Relaxed point defects in EuO (Fm-3m)

Each is one defect in a periodic cell, named by the atoms that it adds and removes. Nearby atoms may have rearranged, and its site needn't be the most stable one. Unless it was free, the lattice is the bulk crystal's, which may come from another functional.

One interstitial He atom (Eu27HeO27, net moment 188.6 μB), relaxed in r2SCAN with the lattice free:
55
Lattice="7.5904 0 -7.5904 -7.5904 -7.5904 0 0 7.5904 -7.5904" pbc="T T T"
Eu 2.528 5.05 -12.651
O -0.01 -0.003 -12.65
Eu -0.005 2.523 -12.65
O 2.527 2.523 -12.65
O 5.055 5.05 -12.65
Eu 5.055 7.583 -12.65
O 2.571 5.006 -10.166
O 0.001 -2.532 -10.114
Eu 2.524 -2.537 -10.119
O -2.535 -0.003 -10.124
Eu -0.004 -0.009 -10.119
O 2.519 -0.014 -10.114
Eu -2.535 2.523 -10.119
O -0.01 2.522 -10.124
Eu 2.528 2.522 -10.123
O 5.055 2.523 -10.122
Eu 5.056 5.05 -10.123
He 1.26 6.318 -8.855
O -0.01 -5.068 -7.585
O -2.535 -2.542 -7.585
Eu -0.004 -2.537 -7.591
O 2.519 -2.532 -7.596
Eu -2.534 -0.005 -7.587
O 0.001 -0.014 -7.596
Eu 2.524 -0.009 -7.591
O 5.055 -0.003 -7.585
Eu -5.063 2.524 -7.587
O -2.535 2.523 -7.587
Eu -0.008 2.522 -7.587
O 2.53 2.522 -7.585
Eu 5.055 2.523 -7.59
Eu -2.536 5.05 -7.587
Eu -0.053 -7.55 -7.541
Eu -5.017 -2.586 -7.541
O -5.019 0.039 -7.543
O -0.052 5.006 -7.543
O -2.535 -5.068 -5.06
O -5.061 -2.542 -5.059
Eu -2.535 -2.537 -5.06
O -0.01 -2.542 -5.06
Eu -5.063 -0.005 -5.058
O -2.535 -0.005 -5.06
Eu -0.008 -0.005 -5.061
O 2.53 -0.003 -5.06
Eu -2.535 2.523 -5.06
O -0.007 2.523 -5.06
Eu 2.525 2.523 -5.06
Eu -0.008 5.05 -5.058
Eu -5.017 -7.55 -2.578
Eu -0.053 -2.586 -2.578
O -0.052 0.039 -2.576
O -5.061 -5.068 -2.534
O -2.535 -2.542 -2.534
Eu -2.536 -0.005 -2.532
Eu -0.008 2.524 -2.532
